Relaxed structures from a DFT study of these cases:
- a Ga vacancy with added H near the interface of amorphous SiO2 on amorphous InGaZnO4 (model 2)
- a Ga vacancy near the interface of amorphous SiO2 on amorphous InGaZnO4 (model 2)

They can include metastable forms and reference structures, such as a clean host or a free molecule. Learned potentials proposed many of the starting structures, and made any amorphous part.

A periodic cell (Ga19In20O150Si35Zn20, charge +2, net moment 1 μB), relaxed in r2SCAN:
244
Lattice="11 0 0 0 11 0 0 0 26.7144" pbc="T T T"
O 4.692 3.222 0.007
O 3.438 9.146 0.018
In 8.348 5.851 0.081
In 10.977 9.072 0.069
Zn 8.992 1.234 0.217
O 6.956 1.536 0.204
Zn 10.712 3.574 0.578
O 7.166 4.038 0.599
O 6.621 6.976 0.732
Zn 5.832 0.223 0.906
O 6.747 9.546 0.892
Ga 2.51 10.544 1.072
O 9.71 10.631 1.069
Zn 2.673 7.606 1.18
O 9.689 7.917 1.324
Zn 2.348 2.543 1.71
O 3.927 6.262 1.682
O 4.194 0.057 1.778
O 9.546 2.452 1.798
O 1.453 9.191 1.811
O 1.037 4.073 1.974
O 9.061 5.402 2.069
O 1.583 0.857 2.192
In 8.378 9.267 2.293
Zn 10.669 6.644 2.358
Zn 10.506 0.741 2.496
In 7.871 3.461 2.567
In 5.692 6.641 2.598
O 1.463 6.848 2.917
O 3.46 3.289 3.046
In 2.796 5.246 3.142
O 6.604 2.034 3.413
Ga 4.577 10.229 3.418
O 7.431 7.643 3.471
Ga 1.654 8.588 3.632
O 8.958 10.844 3.582
In 0.071 3.601 3.731
O 6.76 5.067 3.675
O 3.568 8.711 3.69
O 6.39 10.186 3.75
Ga 8.49 6.009 3.831
Zn 4.79 2.35 4.022
O 0.084 1.603 4.202
Zn 1.893 0.821 4.319
O 9.154 4.065 4.319
O 4.42 6.169 4.431
O 10.061 6.761 4.415
O 3.853 0.566 4.484
Ga 7.305 0.701 4.497
O 0.926 9.998 4.636
O 1.525 4.622 5.042
Zn 6.882 8.636 5.143
Zn 10.048 0.015 5.234
Ga 5.75 5.088 5.353
Ga 3.715 7.624 5.464
O 1.804 7.756 5.529
O 4.612 3.558 5.672
O 8.62 1.32 5.761
O 5.049 8.904 5.955
Ga 2.746 3.59 6.08
In 0.248 6.315 6.111
O 8.343 9.512 6.116
O 6.161 0.893 6.169
O 2.246 1.791 6.175
O 6.644 6.641 6.166
In 9.057 3.286 6.285
O 7.067 4.11 6.497
Ga 1.113 9.426 6.478
In 4.341 10.91 6.458
O 0 10.917 6.946
O 9.522 5.298 6.985
O 3.945 6.611 7.069
Zn 5.993 2.659 7.234
Zn 7.81 0.257 7.299
O 2.707 9.838 7.288
Ga 0.855 1.463 7.42
O 10.792 2.953 7.383
Ga 7.733 5.742 7.387
Zn 5.538 7.627 7.538
O 10.899 8.282 7.484
Ga 9.081 8.766 7.617
O 2.825 4.019 7.851
O 1.103 6.06 8.129
Ga 2.965 5.826 8.401
O 8.304 7.309 8.429
O 4.475 0.598 8.484
O 7.48 1.859 8.482
Zn 0.048 4.429 8.684
Zn 3.357 2.383 8.805
O 8.354 10.014 8.813
O 5.476 8.79 8.978
O 1.721 1.427 9.067
O 6.97 5.354 9.087
In 3.563 9.657 9.192
O 5.141 3.049 9.286
Ga 0.655 7.713 9.273
O 2.534 7.757 9.684
Ga 8.617 2.571 9.804
O 9.302 4.257 9.772
In 5.95 1.177 9.896
O 10.023 1.416 9.863
O 4.07 5.739 9.908
Ga 8.705 6.021 9.867
Ga 5.568 4.691 10.072
Zn 9.776 10.521 10.088
O 0.331 9.371 10.224
O 10.468 6.708 10.289
In 7.051 8.768 10.314
Ga 0.649 2.102 10.428
O 0.945 3.895 10.42
O 3.419 10.599 11.013
O 7.524 2.041 11.236
O 7.976 7.021 11.245
O 6.133 10.56 11.2
Ga 3.585 7.021 11.265
Zn 0.455 5.239 11.599
O 8.69 9.664 11.577
O 3.332 2.888 11.653
O 5.334 7.777 11.785
In 1.54 10.134 11.764
O 0.827 1.136 11.948
O 5.973 4.679 11.872
O 4.159 2.077 12.003
In 9.711 7.944 12.305
O 2.703 5.757 12.391
O 2.797 8.414 12.468
In 7.551 0.258 12.587
In 4.546 9.652 12.555
Zn 7.101 3.337 12.742
In 6.785 6.342 12.874
O 10.909 6.396 12.945
Zn 1.527 7.24 13.445
O 0.339 9.169 13.399
O 6.335 1.844 13.641
O 8.171 4.616 13.742
In 0.898 1.839 13.873
O 10.395 3.171 13.913
O 8.25 7.542 13.887
O 2.197 10.955 13.88
O 8.874 0.395 14.057
O 5.677 10.474 14.066
In 3.456 5.157 14.185
O 5.286 6.316 14.413
O 2.486 3.198 14.481
Si 1.111 9.996 14.594
Si 5.701 0.932 14.814
Si 9.255 3.921 14.777
O 0.102 0.118 15.239
O 2.253 6.554 15.222
O 4.245 1.443 15.323
Si 9.477 10.798 15.389
Si 8.233 7.97 15.456
O 9.234 9.223 15.606
O 8.346 2.906 15.69
Si 5.366 7.324 15.726
O 4.103 8.329 15.708
Si 3.322 2.652 15.781
O 6.661 8.257 15.757
O 1.579 9.025 15.771
O 9.997 4.874 15.897
O 4.189 4.048 16.099
Si 2.613 7.847 16.15
O 6.588 0.988 16.164
O 8.624 6.899 16.574
O 9.072 0.562 16.732
Si 7.944 1.709 16.688
O 2.331 2.241 16.961
O 5.242 6.316 16.986
Si 9.489 5.695 17.201
Si 4.842 4.825 17.432
O 2.573 7.602 17.719
O 6.098 4.009 17.936
O 0.47 0.889 18.245
O 7.857 2.223 18.21
O 8.575 4.792 18.174
O 10.628 6.316 18.175
Si 1.753 1.883 18.436
O 3.713 4.841 18.564
Si 7.507 3.716 18.69
O 1.276 3.239 19.167
O 2.902 1.121 19.304
Si 2.614 7.968 19.294
O 9.869 9.806 19.28
Si 10.77 0.152 19.517
O 3.074 9.488 19.55
Si 10.89 6.626 19.758
O 1.16 7.617 19.879
O 3.671 7.019 20.038
Si 3.822 5.422 20.091
O 9.841 1.201 20.345
O 7.403 3.767 20.291
Si 2.619 10.85 20.296
O 0.143 5.202 20.516
O 9.707 7.474 20.488
O 1.024 10.778 20.494
Si 1.235 4.001 20.599
Si 9.305 9.037 20.636
O 5.274 5.18 20.677
O 2.673 4.674 20.928
O 7.711 9.096 20.986
Si 6.464 4.424 21.43
O 3.31 0.058 21.733
O 0.988 2.871 21.736
Si 9.37 0.646 21.8
O 9.859 10.05 21.841
O 7.752 0.583 21.925
O 5.598 9.963 22.231
Si 7.195 10.064 22.207
O 5.795 3.245 22.308
O 7.254 5.505 22.304
O 10.023 1.581 22.94
Si 4.359 10.736 22.913
Si 0.456 2.311 23.149
O 9.553 5.001 23.407
O 8.798 7.43 23.404
Si 8.207 5.912 23.537
O 4.928 1.091 23.596
Si 5.277 2.657 23.692
O 7.765 9.751 23.705
O 1.36 1.263 24.028
O 3.704 9.844 24.098
O 3.897 3.375 24.224
O 0.471 3.538 24.194
O 0.877 6.065 24.277
Si 8.802 8.711 24.392
Si 10.732 4.931 24.48
O 6.426 2.937 24.815
O 3.197 7.337 24.797
O 7.498 5.684 24.945
O 10.217 9.27 24.885
Si 3.922 8.725 25.243
Si 2.004 6.408 25.383
O 5.524 8.479 25.407
Si 1.14 1.314 25.642
Si 3.399 3.558 25.743
O 8.095 8.22 25.803
O 2.67 4.986 25.936
O 10.187 4.951 26.037
O 10.719 1.891 26.167
O 2.324 2.383 26.286
O 1.43 10.86 26.287
Si 6.31 2.992 26.425
Si 6.655 8.316 26.524
O 1.265 7.207 26.588

A periodic cell (Ga19In20O150Si35Zn20, net moment 1 μB), relaxed in r2SCAN:
244
Lattice="11 0 0 0 11 0 0 0 26.7144" pbc="T T T"
O 3.42 9.153 0.003
In 8.375 5.899 0.129
In 10.941 9.081 0.071
Zn 8.997 1.208 0.235
O 6.951 1.544 0.191
Zn 10.702 3.569 0.604
O 7.169 4.055 0.592
O 6.612 6.996 0.724
O 6.745 9.564 0.9
Zn 5.855 0.257 0.984
O 9.69 10.591 1.03
Ga 2.494 10.559 1.078
Zn 2.662 7.618 1.19
O 9.658 7.856 1.284
Zn 2.363 2.551 1.749
O 3.929 6.29 1.689
O 4.19 0.039 1.776
O 9.523 2.451 1.776
O 1.436 9.19 1.8
O 1.032 4.076 1.992
O 9.052 5.381 2.089
O 1.59 0.869 2.165
In 8.406 9.289 2.293
Zn 10.662 6.637 2.369
Zn 10.515 0.755 2.47
In 7.866 3.457 2.575
In 5.694 6.667 2.61
O 1.459 6.847 2.919
O 3.537 3.342 2.991
In 2.812 5.262 3.169
O 6.597 2.016 3.393
Ga 4.543 10.241 3.439
O 7.437 7.653 3.471
Ga 1.637 8.589 3.631
O 8.89 10.848 3.613
O 6.747 5.074 3.68
O 3.542 8.718 3.691
In 0.077 3.607 3.761
Ga 8.481 6.008 3.845
O 6.345 10.182 3.753
Zn 4.795 2.367 4.04
O 0.093 1.637 4.249
Zn 1.868 0.815 4.28
O 9.145 4.067 4.323
O 4.419 6.207 4.437
O 10.061 6.762 4.413
O 3.826 0.599 4.463
Ga 7.301 0.682 4.501
O 0.916 9.997 4.621
O 1.547 4.615 5.063
Zn 6.84 8.67 5.14
Zn 10.048 0.109 5.201
Ga 5.735 5.1 5.362
Ga 3.702 7.66 5.479
O 1.787 7.759 5.534
O 4.589 3.592 5.666
O 8.579 1.333 5.801
O 5.007 8.95 5.979
Ga 2.747 3.563 6.134
In 0.254 6.309 6.111
O 6.11 0.933 6.162
O 2.302 1.755 6.219
O 6.633 6.657 6.153
O 8.253 9.526 6.173
In 9.055 3.28 6.29
In 4.253 0.033 6.484
O 7.066 4.123 6.503
Ga 1.088 9.443 6.47
O 10.979 10.922 6.931
O 9.53 5.293 6.955
O 3.936 6.617 7.07
Zn 7.734 0.246 7.326
Zn 5.994 2.675 7.291
O 2.682 9.845 7.285
Ga 0.865 1.451 7.415
O 10.819 2.958 7.355
Ga 7.74 5.758 7.362
Zn 5.538 7.643 7.528
O 10.901 8.303 7.51
Ga 9.078 8.789 7.617
O 2.77 4.015 7.899
O 1.099 6.066 8.131
Ga 2.957 5.817 8.389
O 8.361 7.293 8.391
O 4.446 0.609 8.544
O 7.416 1.786 8.552
Zn 0.027 4.412 8.688
O 8.352 9.985 8.857
O 5.457 8.744 9.011
O 1.682 1.371 9.071
Zn 3.286 2.49 9.06
O 5.188 3.161 9.114
O 6.934 5.452 9.068
In 3.581 9.685 9.172
Ga 0.628 7.677 9.275
O 9.228 4.229 9.698
O 2.492 7.814 9.721
O 10 1.399 9.845
Ga 8.577 2.531 9.805
Ga 8.683 6.013 9.838
O 4.045 5.775 9.908
In 5.798 1.293 10.04
Ga 5.554 4.727 10.033
Zn 9.742 10.532 10.137
O 10.473 6.6 10.26
In 7.052 8.825 10.31
Ga 0.635 2.048 10.434
O 0.877 3.849 10.431
O 0.172 9.22 10.401
O 3.376 10.543 11.022
O 3.315 2.604 11.171
O 7.996 7.065 11.21
O 6.119 10.56 11.237
O 7.54 2.056 11.292
Ga 3.566 7.056 11.259
Zn 0.456 5.226 11.595
O 8.663 9.698 11.631
O 4.404 2.031 11.657
O 5.996 4.716 11.84
O 5.322 7.778 11.812
In 1.524 10.074 11.77
O 0.717 1.039 11.945
In 9.758 7.976 12.22
O 2.68 5.764 12.362
O 2.808 8.41 12.532
In 7.545 0.283 12.608
In 4.552 9.681 12.553
Zn 7.067 3.355 12.747
In 6.791 6.388 12.824
O 10.907 6.411 12.925
O 0.35 9.162 13.442
Zn 1.52 7.227 13.457
O 6.364 1.862 13.707
In 0.975 1.835 13.809
O 8.195 4.571 13.778
O 10.437 3.123 13.931
O 8.287 7.523 13.857
O 2.188 10.983 13.917
O 8.815 0.335 14.139
In 3.491 5.139 14.107
O 5.658 10.479 14.102
O 5.315 6.28 14.407
O 2.526 3.212 14.465
Si 1.113 10.001 14.622
Si 5.705 0.933 14.841
Si 9.285 3.866 14.784
O 2.295 6.526 15.214
O 0.091 0.089 15.289
O 4.247 1.434 15.367
Si 8.264 7.923 15.426
Si 9.479 10.743 15.434
O 9.273 9.157 15.649
O 8.409 2.851 15.733
Si 5.399 7.295 15.71
O 6.694 8.226 15.733
O 4.141 8.305 15.712
Si 3.341 2.667 15.774
O 1.627 9.019 15.779
O 10.04 4.82 15.911
O 4.221 4.045 16.102
Si 2.647 7.825 16.13
O 6.576 0.985 16.211
O 8.618 6.828 16.543
Si 7.957 1.662 16.715
O 9.049 0.481 16.793
O 2.331 2.281 16.954
O 5.288 6.304 16.989
Si 9.507 5.655 17.188
Si 4.872 4.816 17.425
O 2.601 7.577 17.706
O 6.122 3.999 17.951
O 0.484 0.899 18.23
O 7.869 2.196 18.238
O 8.611 4.761 18.19
O 10.633 6.313 18.163
Si 1.766 1.896 18.419
O 3.743 4.84 18.562
Si 7.529 3.694 18.699
O 1.289 3.241 19.169
O 2.915 1.123 19.282
Si 2.632 7.962 19.271
O 9.887 9.809 19.266
Si 10.786 0.156 19.497
O 3.089 9.486 19.524
Si 10.903 6.628 19.74
O 1.175 7.619 19.856
O 3.684 7.021 20.036
Si 3.843 5.424 20.085
O 9.864 1.208 20.327
O 7.417 3.764 20.303
Si 2.637 10.849 20.273
O 0.161 5.21 20.509
O 9.725 7.482 20.475
O 1.042 10.775 20.471
Si 1.25 4.005 20.599
Si 9.321 9.044 20.623
O 5.292 5.187 20.682
O 2.69 4.678 20.921
O 7.727 9.105 20.969
Si 6.47 4.412 21.441
O 3.332 0.055 21.706
O 1 2.877 21.734
Si 9.385 0.656 21.782
O 9.877 10.062 21.821
O 7.766 0.593 21.887
O 5.615 9.971 22.213
Si 7.213 10.075 22.193
O 5.782 3.227 22.295
O 7.247 5.478 22.339
O 10.027 1.595 22.919
Si 4.37 10.733 22.903
Si 0.462 2.322 23.151
O 9.563 5.026 23.414
O 8.751 7.443 23.379
O 4.934 1.087 23.586
Si 8.207 5.917 23.562
Si 5.277 2.656 23.696
O 7.795 9.782 23.683
O 1.36 1.27 24.02
O 3.706 9.834 24.069
O 3.896 3.372 24.214
O 0.471 3.552 24.182
O 0.889 6.069 24.271
Si 8.805 8.716 24.383
Si 10.739 4.943 24.495
O 6.432 2.948 24.804
O 3.205 7.341 24.781
O 10.242 9.219 24.847
O 7.528 5.697 24.981
Si 3.919 8.732 25.243
Si 2.012 6.417 25.383
O 5.522 8.501 25.401
Si 1.143 1.32 25.645
Si 3.401 3.56 25.74
O 8.079 8.258 25.787
O 2.684 4.993 25.92
O 10.2 4.957 26.045
O 10.719 1.9 26.15
O 2.326 2.392 26.268
O 1.435 10.863 26.267
Si 6.322 3.005 26.423
Si 6.649 8.345 26.531
O 1.271 7.21 26.58
O 4.701 3.231 26.702

A periodic cell (Ga19In20O150Si35Zn20, charge -1, net moment 2 μB), relaxed in r2SCAN:
244
Lattice="11 0 0 0 11 0 0 0 26.7144" pbc="T T T"
In 8.391 5.813 0.12
In 10.98 9.032 0.079
O 3.48 9.084 0.102
Zn 9.018 1.158 0.241
O 6.981 1.464 0.151
O 7.228 3.976 0.552
Zn 10.706 3.519 0.657
O 6.68 6.943 0.733
O 6.79 9.52 0.918
O 9.733 10.542 1.009
Zn 5.91 0.227 1.068
Ga 2.521 10.535 1.104
Zn 2.654 7.586 1.245
O 9.701 7.798 1.289
O 3.929 6.256 1.696
O 4.208 0.04 1.794
O 9.5 2.401 1.786
Zn 2.337 2.555 1.783
O 1.433 9.177 1.815
O 0.987 4.064 2.072
O 9.048 5.329 2.116
O 1.598 0.854 2.159
In 8.469 9.237 2.288
Zn 10.669 6.561 2.386
Zn 10.528 0.736 2.476
In 7.866 3.432 2.602
In 5.698 6.658 2.592
O 3.566 3.362 2.945
O 1.457 6.84 2.951
In 2.812 5.253 3.215
O 6.557 1.983 3.328
O 7.443 7.641 3.456
Ga 4.523 10.269 3.473
O 8.905 10.827 3.567
O 6.712 5.063 3.653
Ga 1.6 8.593 3.658
O 3.504 8.758 3.715
O 6.325 10.199 3.758
In 0.033 3.63 3.876
Ga 8.448 5.969 3.868
Zn 4.787 2.404 4.068
Zn 1.871 0.831 4.289
O 0.122 1.642 4.251
O 9.089 4.051 4.425
O 4.409 6.271 4.416
O 10.032 6.726 4.429
O 3.806 0.636 4.477
Ga 7.308 0.685 4.458
O 0.873 10.021 4.617
O 1.527 4.643 5.112
Zn 6.825 8.683 5.109
Zn 10.046 0.133 5.199
Ga 5.679 5.15 5.347
Ga 3.686 7.726 5.471
O 4.507 3.664 5.631
O 1.759 7.794 5.556
O 8.575 1.338 5.695
O 4.995 9.017 5.992
In 0.182 6.333 6.141
O 6.638 6.731 6.096
O 8.201 9.601 6.122
O 6.089 1.066 6.158
Ga 2.733 3.638 6.233
O 2.36 1.816 6.292
O 6.95 4.212 6.443
In 4.243 0.124 6.516
In 8.962 3.228 6.476
Ga 1.056 9.494 6.473
O 10.987 -0.001 6.948
O 3.954 6.663 7.021
O 9.471 5.271 7.092
Zn 7.682 0.393 7.321
Ga 7.683 5.782 7.33
O 2.648 9.941 7.271
Zn 5.995 2.734 7.35
O 10.855 2.983 7.416
O 10.781 8.347 7.402
Ga 0.931 1.484 7.465
Zn 5.571 7.716 7.484
Ga 8.964 8.848 7.576
O 2.743 4.232 7.96
O 0.958 6.102 8.122
O 7.873 2.274 8.177
Ga 2.888 6.1 8.397
O 8.188 7.374 8.358
O 4.818 0.232 8.525
Zn 0.055 4.434 8.725
O 8.267 10.11 8.796
O 1.732 1.485 9.135
O 5.169 3.082 9.127
O 7.073 5.258 9.061
In 3.61 9.559 9.122
Ga 0.555 7.814 9.172
O 5.391 8.43 9.182
O 2.438 7.768 9.393
Zn 2.911 3.117 9.495
Ga 8.653 6.121 9.826
Ga 8.497 2.684 9.853
O 4.09 5.797 9.856
Ga 5.574 4.69 9.982
O 0.36 9.541 10.038
Zn 9.719 10.562 10.045
O 9.869 1.478 10.134
O 9.35 4.359 10.17
O 10.309 6.98 10.23
In 5.185 1.185 10.322
In 7.018 8.906 10.322
Ga 0.578 2.003 10.475
O 0.948 3.811 10.471
O 3.49 10.583 10.96
O 7.263 2.085 11.119
O 3.866 2.621 11.105
O 7.884 7.107 11.196
Ga 3.759 6.922 11.325
O 6.052 10.542 11.343
O 8.682 9.719 11.559
In 1.574 10.083 11.627
Zn 10.793 4.777 11.721
O 5.9 4.784 11.792
O 0.934 1.096 12.021
O 5.313 7.799 12.023
In 9.697 7.939 12.213
O 2.702 8.265 12.167
O 2.879 5.659 12.376
In 7.548 0.356 12.514
Zn 6.881 3.371 12.644
In 4.41 9.64 12.721
O 10.787 6.286 12.842
In 6.777 6.398 12.838
Zn 1.525 6.943 13.157
O 0.327 9.084 13.231
O 8.079 4.706 13.537
O 6.222 1.858 13.583
O 10.392 3.495 13.555
O 2.497 10.48 13.71
O 9.056 0.685 13.814
In 0.836 2.023 13.808
O 8.259 7.573 13.863
O 2.83 3.068 14.127
In 3.598 5.039 14.136
O 5.716 10.458 14.141
Si 1.204 9.824 14.402
Si 9.222 4.103 14.537
O 5.405 6.172 14.473
Si 5.673 0.943 14.811
O 0.251 0.057 14.952
O 2.259 6.436 15.088
Si 9.598 10.971 15.126
O 4.22 1.366 15.362
O 8.392 3.009 15.419
Si 8.236 8.105 15.383
O 9.045 9.493 15.375
O 4.098 8.208 15.605
O 1.493 2.541 15.699
O 9.889 5.026 15.726
Si 5.378 7.217 15.736
O 1.51 8.88 15.666
Si 3.17 2.521 15.825
O 6.67 8.154 15.824
Si 2.585 7.724 16.011
O 6.713 1.084 16.07
O 4.01 4.023 16.085
O 9.309 0.802 16.474
Si 8.078 1.847 16.486
O 8.925 7.238 16.545
O 5.18 6.236 17.015
Si 9.457 5.821 17.075
O 3.028 2.112 17.428
Si 4.722 4.731 17.398
O 2.575 7.532 17.605
O 5.983 3.873 17.863
O 8.309 5.049 17.92
O 8.055 2.413 18.001
O 10.626 6.145 18.154
O 0.735 0.838 18.314
Si 7.461 3.816 18.52
Si 2.022 1.84 18.628
O 3.683 4.8 18.614
O 1.386 3.202 19.24
Si 2.624 7.921 19.169
O 9.922 9.806 19.222
O 3.052 9.453 19.439
Si 10.891 0.108 19.501
O 2.974 1.108 19.73
Si 10.908 6.555 19.704
O 1.18 7.544 19.771
O 3.695 7.028 19.969
O 7.412 3.846 20.137
Si 3.841 5.434 20.102
O 9.952 1.172 20.309
O 9.737 7.452 20.405
Si 2.632 10.687 20.412
O 0.168 5.168 20.525
Si 1.293 3.995 20.643
Si 9.347 9.019 20.567
O 1.033 10.607 20.551
O 5.297 5.221 20.699
O 7.754 9.075 20.935
O 2.699 4.731 20.995
Si 6.516 4.423 21.364
Si 9.435 0.617 21.752
O 1.042 2.874 21.786
O 9.887 10.012 21.793
O 7.812 0.558 21.853
O 3.28 10.666 21.868
O 5.869 3.227 22.243
Si 7.28 10.036 22.188
O 7.342 5.446 22.274
O 5.687 9.897 22.28
O 10.064 1.545 22.907
Si 4.432 10.636 22.977
Si 0.488 2.282 23.175
O 9.614 4.994 23.427
O 8.792 7.41 23.366
O 4.946 1.088 23.458
Si 8.252 5.881 23.538
Si 5.329 2.639 23.632
O 7.885 9.763 23.675
O 1.384 1.226 24.037
O 3.957 3.354 24.187
O 0.48 3.494 24.227
O 0.931 6.015 24.299
O 3.837 9.867 24.257
Si 8.868 8.675 24.38
Si 10.773 4.899 24.524
O 6.482 2.876 24.759
O 3.224 7.335 24.81
O 10.315 9.149 24.842
O 7.555 5.66 24.948
Si 3.977 8.68 25.341
Si 2.055 6.377 25.407
O 5.57 8.395 25.447
Si 1.192 1.285 25.665
Si 3.459 3.519 25.721
O 8.135 8.23 25.784
O 2.752 4.957 25.916
O 10.226 4.909 26.071
O 10.771 1.854 26.197
O 2.373 2.367 26.259
O 1.505 10.821 26.267
Si 6.373 2.93 26.383
O 1.3 7.154 26.605
Si 6.718 8.299 26.553
O 4.761 3.178 26.667

A periodic cell (Ga19In20O150Si35Zn20, charge -3), relaxed in r2SCAN:
244
Lattice="11 0 0 0 11 0 0 0 26.7144" pbc="T T T"
In 8.385 5.841 0.135
In 0.014 9.019 0.089
O 3.46 9.076 0.095
Zn 9.017 1.114 0.235
O 7.003 1.458 0.168
O 7.22 3.986 0.544
Zn 10.68 3.506 0.665
O 6.694 7.013 0.748
O 6.836 9.601 0.958
O 9.766 10.515 1.013
Ga 2.554 10.533 1.115
Zn 2.667 7.577 1.266
O 9.719 7.757 1.271
Zn 6.084 0.384 1.483
O 3.943 6.24 1.689
O 4.238 0 1.818
O 9.485 2.363 1.768
Zn 2.322 2.545 1.785
O 1.445 9.169 1.82
O 0.97 4.043 2.073
O 9.046 5.305 2.102
O 1.609 0.841 2.161
In 8.495 9.183 2.298
Zn 10.681 6.502 2.376
Zn 10.539 0.716 2.474
In 7.861 3.394 2.585
In 5.709 6.638 2.593
O 3.612 3.359 2.862
O 1.468 6.813 2.928
O 6.529 1.837 3.18
In 2.837 5.232 3.236
O 7.459 7.593 3.48
Ga 4.488 10.214 3.494
O 6.707 5.011 3.618
O 8.894 10.786 3.557
Ga 1.573 8.557 3.672
O 3.471 8.717 3.729
O 6.303 10.146 3.727
In 0.065 3.622 3.909
Ga 8.455 5.913 3.877
Zn 4.757 2.358 4.03
O 0.118 1.622 4.231
Zn 1.859 0.807 4.333
O 9.092 4.011 4.384
O 4.418 6.265 4.4
O 10.054 6.666 4.407
O 3.795 0.607 4.483
Ga 7.292 0.616 4.471
O 0.839 9.997 4.612
O 1.57 4.614 5.098
Zn 6.806 8.621 5.142
Zn 10.039 0.113 5.198
Ga 5.672 5.122 5.334
Ga 3.667 7.702 5.493
O 1.728 7.767 5.548
O 8.579 1.336 5.639
O 4.485 3.647 5.552
O 4.991 8.979 5.992
O 6.112 0.995 6.076
O 6.598 6.669 6.114
O 8.198 9.573 6.103
In 0.145 6.324 6.176
O 2.362 1.793 6.297
Ga 2.754 3.616 6.286
O 6.983 4.158 6.346
In 4.241 0.101 6.527
In 9.007 3.208 6.462
Ga 1.019 9.483 6.483
O 10.986 0.016 6.943
O 3.924 6.619 7.005
O 9.425 5.258 7.065
Zn 6.079 2.669 7.233
O 2.624 9.919 7.236
Zn 7.73 0.38 7.329
O 10.913 3.018 7.367
Ga 7.605 5.68 7.387
O 10.73 8.334 7.383
Ga 0.942 1.487 7.504
Zn 5.544 7.643 7.541
Ga 8.893 8.79 7.591
O 2.732 4.216 7.997
O 7.989 2.236 8.123
O 0.919 6.069 8.128
O 8.077 7.329 8.331
Ga 2.865 6.089 8.412
O 4.8 0.169 8.503
Zn 10.991 4.431 8.761
O 8.231 10.075 8.787
O 5.298 2.976 8.878
O 7.006 5.162 9.112
In 3.556 9.566 9.133
O 1.702 1.5 9.183
Ga 0.505 7.817 9.169
O 5.323 8.412 9.212
O 2.376 7.793 9.288
Zn 2.777 3.23 9.669
Ga 8.457 2.703 9.843
O 4.101 5.811 9.832
Ga 8.541 6.093 9.839
O 9.834 1.472 10.112
Ga 5.341 4.391 10.106
O 0.304 9.542 10.058
Zn 9.649 10.559 10.065
O 9.354 4.363 10.153
O 10.209 7.013 10.164
In 4.989 1.309 10.262
In 6.911 8.931 10.4
Ga 0.525 1.977 10.531
O 0.905 3.792 10.503
O 3.414 10.693 10.918
O 4.068 3.003 11.032
O 7.278 2.178 11.155
O 7.868 7.131 11.206
Ga 3.866 6.949 11.308
O 5.968 10.664 11.283
O 8.602 9.741 11.571
In 1.535 10.124 11.632
Zn 10.729 4.726 11.784
O 5.893 4.867 11.84
O 5.379 7.901 12.021
O 2.76 8.321 12.043
O 0.868 1.115 12.093
In 9.69 7.956 12.17
O 2.932 5.738 12.342
In 7.457 0.427 12.506
Zn 6.847 3.43 12.669
In 4.38 9.731 12.683
O 10.817 6.318 12.771
In 6.801 6.434 12.865
Zn 1.569 6.968 13.096
O 0.361 9.022 13.199
O 6.195 1.935 13.624
O 10.413 3.513 13.555
O 8.105 4.731 13.563
O 2.481 10.452 13.701
O 8.938 0.651 13.849
In 0.998 2.129 13.873
O 8.293 7.586 13.874
In 3.674 4.979 14.044
O 2.915 3.107 14.122
O 5.71 10.522 14.099
Si 1.18 9.805 14.395
Si 9.244 4.103 14.546
O 5.412 6.21 14.464
Si 5.641 0.991 14.825
O 0.188 10.983 14.909
O 2.303 6.439 15.027
Si 9.568 10.959 15.126
O 4.2 1.355 15.408
O 8.413 3.026 15.447
Si 8.229 8.107 15.396
O 9.041 9.479 15.444
O 4.097 8.234 15.625
O 9.919 5.031 15.736
Si 5.371 7.236 15.734
O 1.498 8.859 15.658
O 1.481 2.192 15.82
Si 3.097 2.523 15.802
O 6.66 8.181 15.813
Si 2.586 7.708 15.976
O 6.706 1.098 16.075
O 4.008 4.064 16.072
O 9.304 0.796 16.484
Si 8.079 1.843 16.484
O 8.867 7.205 16.567
O 5.198 6.256 17.017
Si 9.468 5.813 17.079
Si 4.716 4.741 17.371
O 3.154 2.254 17.489
O 2.565 7.51 17.584
O 5.994 3.912 17.865
O 8.037 2.397 18.013
O 8.365 5.019 17.963
O 10.641 6.181 18.148
O 0.785 0.853 18.311
Si 7.461 3.808 18.519
Si 2.07 1.886 18.578
O 3.708 4.838 18.621
Si 2.637 7.934 19.133
O 1.385 3.213 19.246
O 9.953 9.834 19.22
O 3.054 9.474 19.389
Si 10.934 0.137 19.485
O 2.987 1.134 19.722
Si 10.928 6.576 19.694
O 1.201 7.562 19.769
O 3.713 7.067 19.963
O 7.398 3.845 20.144
Si 3.857 5.47 20.096
O 9.986 1.194 20.301
O 9.764 7.478 20.408
Si 2.653 10.706 20.374
O 0.178 5.19 20.523
Si 1.31 4.018 20.632
Si 9.381 9.046 20.558
O 1.056 10.618 20.554
O 5.298 5.259 20.74
O 7.786 9.098 20.933
O 2.708 4.77 20.99
Si 6.516 4.433 21.369
Si 9.462 0.639 21.736
O 7.837 0.581 21.839
O 1.063 2.915 21.801
O 9.911 10.036 21.792
O 3.323 10.651 21.825
Si 7.316 10.057 22.187
O 5.871 3.234 22.25
O 7.359 5.439 22.288
O 5.726 9.897 22.294
O 10.081 1.568 22.899
Si 4.448 10.626 22.96
Si 0.505 2.302 23.176
O 4.949 1.082 23.446
O 9.635 5.03 23.442
O 8.774 7.434 23.376
Si 8.261 5.897 23.549
Si 5.338 2.631 23.634
O 7.931 9.804 23.674
O 1.394 1.237 24.035
O 3.967 3.345 24.191
O 0.477 3.5 24.244
O 3.83 9.85 24.227
O 0.965 6.011 24.307
Si 8.881 8.696 24.392
Si 10.79 4.913 24.542
O 6.495 2.855 24.758
O 3.272 7.324 24.82
O 10.344 9.129 24.847
O 7.564 5.678 24.96
Si 3.992 8.695 25.345
Si 2.093 6.373 25.414
O 5.59 8.467 25.475
Si 1.2 1.282 25.666
Si 3.476 3.506 25.729
O 8.138 8.287 25.797
O 2.781 4.951 25.919
O 10.232 4.92 26.083
O 10.773 1.839 26.192
O 2.374 2.37 26.256
O 1.528 10.824 26.269
Si 6.39 2.906 26.386
O 1.328 7.147 26.604
Si 6.734 8.392 26.591
O 4.777 3.155 26.663
